Relaxed crystal structures

Gd2O3 (P-3m1), relaxed in HSE06:
{"group": "P-3m1", "cell": {"a": 3.723, "c": 5.919}, "sites": [["Gd", "2d", "1/3", "2/3", 0.2491], ["O", "2d", "1/3", "2/3", 0.6455], ["O", "1a", 0, 0, 0]]}

Gd2O3 (C2/m), relaxed in r2SCAN:
{"group": "C2/m", "cell": {"a": 14.051, "b": 3.586, "c": 13.388, "beta": 121.1}, "sites": [["Gd", "4i", 0.6311, 0, 0.492], ["Gd", "4i", 0.5985, 0, 0.2306], ["Gd", "4i", 0.8853, 0, 0.2624], ["Gd", "4i", 0.142, 0, 0.02], ["O", "4i", 0.0725, 0, 0.3423], ["O", "4i", 0.7006, 0, 0.1409], ["O", "4i", 0.764, 0, 0.4053], ["O", "4i", 0.4298, 0, 0.3798], ["O", "4i", 0.3643, 0, 0.1171], ["O", "4i", 0.0399, 0, 0.1138]]}

Gd2O3 (C2/m), relaxed in r2SCAN:
{"group": "C2/m", "cell": {"a": 13.887, "b": 3.616, "c": 14.415, "beta": 97.21}, "sites": [["Gd", "4i", 0.8638, 0, 0.4937], ["Gd", "4i", 0.7419, 0, 0.2828], ["Gd", "4i", 0.4756, 0, 0.3119], ["Gd", "4i", 0.0716, 0, 0.1131], ["Gd", "4i", 0.3342, 0, 0.0861], ["O", "4i", 0.3325, 0, 0.3741], ["O", "4i", 0.5837, 0, 0.2086], ["O", "4i", 0.676, 0, 0.4218], ["O", "4i", 0.9978, 0, 0.4049], ["O", "4i", 0.9064, 0, 0.1986], ["O", "4i", 0.2281, 0, 0.1897], ["O", "4i", 0.1745, 0, 0.0046], ["O", "2b", 0, 0.5, 0]]}

Gd2O3 (C2/m), relaxed in r2SCAN:
{"group": "C2/m", "cell": {"a": 14.094, "b": 3.574, "c": 21.798, "beta": 112.86}, "sites": [["Gd", "4i", 0.7076, 0, 0.2096], ["Gd", "4i", 0.7109, 0, 0.059], ["Gd", "4i", 0.9947, 0, 0.0804], ["Gd", "4i", 0.558, 0, 0.7808], ["Gd", "4i", 0.5646, 0, 0.6319], ["Gd", "4i", 0.8464, 0, 0.6495], ["Gd", "4i", 0.1389, 0, 0.5115], ["O", "4i", 0.1704, 0, 0.1218], ["O", "4i", 0.8292, 0, 0.0122], ["O", "4i", 0.8517, 0, 0.1602], ["O", "4i", 0.5245, 0, 0.1479], ["O", "2b", 0, 0.5, 0], ["O", "4i", 0.0213, 0, 0.6953], ["O", "4i", 0.6797, 0, 0.581], ["O", "4i", 0.7028, 0, 0.7326], ["O", "4i", 0.3716, 0, 0.7162], ["O", "4i", 0.3464, 0, 0.5662], ["O", "4i", 0.0227, 0, 0.565]]}

Gd2O3 (P-1), relaxed in r2SCAN:
{"group": "P-1", "cell": {"a": 8.848, "b": 8.846, "c": 11.594, "alpha": 84.93, "beta": 84.37, "gamma": 104.97}, "sites": [["Gd", "2i", 0.3045, 0.5347, 0.4924], ["Gd", "2i", 0.6331, 0.8691, 0.4933], ["Gd", "2i", 0.9678, 0.1972, 0.4936], ["Gd", "2i", 0.4447, 0.48, 0.2308], ["Gd", "2i", 0.782, 0.8067, 0.2306], ["Gd", "2i", 0.1092, 0.1476, 0.2311], ["Gd", "2i", 0.7135, 0.1974, 0.2583], ["Gd", "2i", 0.0325, 0.5409, 0.2736], ["Gd", "2i", 0.3832, 0.8665, 0.2571], ["Gd", "2i", 0.1296, 0.866, 0.0208], ["Gd", "2i", 0.4603, 0.1987, 0.0223], ["Gd", "2i", 0.7963, 0.5284, 0.0173], ["O", "2i", 0.8404, 0.0306, 0.343], ["O", "2i", 0.1732, 0.3788, 0.3462], ["O", "2i", 0.5214, 0.7109, 0.3423], ["O", "2i", 0.6066, 0.3469, 0.1425], ["O", "2i", 0.9435, 0.6766, 0.1361], ["O", "2i", 0.2716, 0.0145, 0.1441], ["O", "2i", 0.4858, 0.3731, 0.4087], ["O", "2i", 0.8527, 0.6827, 0.3907], ["O", "2i", 0.1563, 0.046, 0.4092], ["O", "2i", 0.1873, 0.7024, 0.38], ["O", "2i", 0.509, 0.0305, 0.3786], ["O", "2i", 0.8376, 0.3518, 0.3816], ["O", "2i", 0.2921, 0.6786, 0.1162], ["O", "2i", 0.6183, 0.0092, 0.1139], ["O", "2i", 0.9505, 0.3361, 0.1196], ["O", "2i", 0.9633, 0.9968, 0.1142], ["O", "2i", 0.2963, 0.3328, 0.1159], ["O", "2i", 0.6325, 0.6639, 0.1125]]}

Gd2O3 (C2/m), relaxed in r2SCAN:
{"group": "C2/m", "cell": {"a": 14.027, "b": 10.775, "c": 13.39, "beta": 121.16}, "sites": [["Gd", "4i", 0.6293, 0, 0.4931], ["Gd", "8j", 0.6315, 0.3317, 0.4926], ["Gd", "4i", 0.6014, 0, 0.2311], ["Gd", "8j", 0.5972, 0.3341, 0.2305], ["Gd", "4i", 0.8828, 0, 0.2717], ["Gd", "8j", 0.8866, 0.3346, 0.2588], ["Gd", "4i", 0.1424, 0, 0.0188], ["Gd", "8j", 0.1422, 0.3324, 0.0208], ["O", "4i", 0.0703, 0, 0.3444], ["O", "8j", 0.0756, 0.3388, 0.343], ["O", "4i", 0.7008, 0, 0.1382], ["O", "8j", 0.7007, 0.3341, 0.142], ["O", "4i", 0.7771, 0, 0.3938], ["O", "8j", 0.7608, 0.3355, 0.4079], ["O", "4i", 0.4288, 0, 0.3791], ["O", "8j", 0.4324, 0.3267, 0.3806], ["O", "4i", 0.3628, 0, 0.116], ["O", "8j", 0.3651, 0.3309, 0.1174], ["O", "4i", 0.0398, 0, 0.1139], ["O", "8j", 0.0401, 0.3332, 0.1142]]}

Gd2O3 (Pnma), relaxed in r2SCAN:
{"group": "Pnma", "cell": {"a": 8.985, "b": 3.367, "c": 8.944}, "sites": [["Gd", "4c", 0.9954, 0.25, 0.3144], ["Gd", "4c", 0.3129, 0.25, 0.5102], ["O", "4c", 0.0456, 0.25, 0.8728], ["O", "4c", 0.8855, 0.25, 0.5567], ["O", "4c", 0.226, 0.25, 0.1892]]}
